Relaxed surfaces of CuPd2Hg2 (I4/mmm)

Miller indices refer to the conventional cell with roughly a = 3.0 Å, c = 19.0 Å. A slab's termination, or an adsorbate's site, needn't be the most stable one. Unless it was free, the lattice is the bulk crystal's, which may come from another functional.

A (001) slab (1 Cu, 2 Hg and 2 Pd atoms), relaxed in RPBE with the first atom held:
5
Lattice="3.0894 0 0 0 3.0894 0 0 0 21.158" pbc="T T F"
Cu 0 0 10.579
Hg 0 0 7.132
Pd 1.545 1.545 9.065
Pd 1.545 1.545 12.093
Hg 0 0 14.026

A (001) slab with O added as an adsorbate (4 Cu, 8 Hg, 1 O and 8 Pd atoms), relaxed in RPBE with the first 12 atoms held:
21
Lattice="6.1788 0 0 0 6.1788 0 0 0 21.158" pbc="T T F"
Hg 0 0 5.882
Hg 3.089 0 5.882
Hg 0 3.089 5.882
Hg 3.089 3.089 5.882
Pd 1.545 1.545 7.815
Pd 4.634 1.545 7.815
Pd 1.545 4.634 7.815
Pd 4.634 4.634 7.815
Cu 0 0 9.329
Cu 3.089 0 9.329
Cu 0 3.089 9.329
Cu 3.089 3.089 9.329
Pd 4.634 1.54 10.799
Pd 4.634 4.641 10.797
Pd 1.545 1.486 10.86
Pd 1.545 4.688 10.853
Hg 3.099 3.094 12.664
Hg 6.169 3.094 12.664
Hg 0.081 0.006 12.845
Hg 3.009 0.006 12.845
O 4.634 6.133 14.206

A (001) slab with O added as an adsorbate (4 Cu, 8 Hg, 1 O and 8 Pd atoms), relaxed in RPBE with the first 12 atoms held:
21
Lattice="6.1788 0 0 0 6.1788 0 0 0 21.158" pbc="T T F"
Hg 0 0 5.882
Hg 3.089 0 5.882
Hg 0 3.089 5.882
Hg 3.089 3.089 5.882
Pd 1.545 1.545 7.815
Pd 4.634 1.545 7.815
Pd 1.545 4.634 7.815
Pd 4.634 4.634 7.815
Cu 0 0 9.329
Cu 3.089 0 9.329
Cu 0 3.089 9.329
Cu 3.089 3.089 9.329
Pd 4.627 4.627 10.747
Pd 4.646 1.539 10.841
Pd 1.539 4.646 10.841
Pd 1.535 1.535 10.858
Hg 3.005 3.005 12.708
Hg 0.204 0.204 12.823
Hg 6.064 3.19 12.785
Hg 3.19 6.064 12.785
O 5.036 5.036 13.869

A (001) slab with O2H added as an adsorbate (4 Cu, 1 H, 8 Hg, 2 O and 8 Pd atoms), relaxed in RPBE with the first 12 atoms held:
23
Lattice="6.1788 0 0 0 6.1788 0 0 0 21.158" pbc="T T F"
Hg 0 0 5.882
Hg 3.089 0 5.882
Hg 0 3.089 5.882
Hg 3.089 3.089 5.882
Pd 1.545 1.545 7.815
Pd 4.634 1.545 7.815
Pd 1.545 4.634 7.815
Pd 4.634 4.634 7.815
Cu 0 0 9.329
Cu 3.089 0 9.329
Cu 0 3.089 9.329
Cu 3.089 3.089 9.329
Pd 1.519 1.545 10.838
Pd 4.661 1.545 10.85
Pd 1.533 4.634 10.828
Pd 4.65 4.634 10.826
Hg 3.088 0 12.703
Hg 3.088 3.09 12.703
Hg 0 0.041 12.772
Hg 0 3.049 12.772
O 0.118 4.634 14.59
O 5.112 4.634 15.47
H 5.558 4.634 16.338

A (001) slab with O2H added as an adsorbate (4 Cu, 1 H, 8 Hg, 2 O and 8 Pd atoms), relaxed in RPBE with the first 12 atoms held:
23
Lattice="6.1788 0 0 0 6.1788 0 0 0 21.158" pbc="T T F"
Hg 0 0 5.882
Hg 3.089 0 5.882
Hg 0 3.089 5.882
Hg 3.089 3.089 5.882
Pd 1.545 1.545 7.815
Pd 4.634 1.545 7.815
Pd 1.545 4.634 7.815
Pd 4.634 4.634 7.815
Cu 0 0 9.329
Cu 3.089 0 9.329
Cu 0 3.089 9.329
Cu 3.089 3.089 9.329
Pd 1.522 1.545 10.845
Pd 4.654 1.545 10.834
Pd 1.527 4.634 10.834
Pd 4.651 4.634 10.826
Hg 3.096 3.092 12.708
Hg 3.096 6.176 12.707
Hg 0.018 0.051 12.777
Hg 0.016 3.041 12.777
O 5.714 4.642 14.51
H 0.965 4.64 15.807
O 6.17 4.65 15.896

A (001) slab (4 Cu, 8 Hg and 8 Pd atoms), relaxed in RPBE with the first 12 atoms held:
20
Lattice="6.1788 0 0 0 6.1788 0 0 0 21.158" pbc="T T F"
Hg 0 0 5.882
Hg 3.089 0 5.882
Hg 0 3.089 5.882
Hg 3.089 3.089 5.882
Pd 1.545 1.545 7.815
Pd 4.634 1.545 7.815
Pd 1.545 4.634 7.815
Pd 4.634 4.634 7.815
Cu 0 0 9.329
Cu 3.089 0 9.329
Cu 0 3.089 9.329
Cu 3.089 3.089 9.329
Pd 1.544 1.545 10.845
Pd 4.635 1.545 10.844
Pd 1.545 4.634 10.843
Pd 4.634 4.634 10.843
Hg 0 0 12.779
Hg 3.089 0 12.775
Hg 0 3.09 12.779
Hg 3.089 3.089 12.775
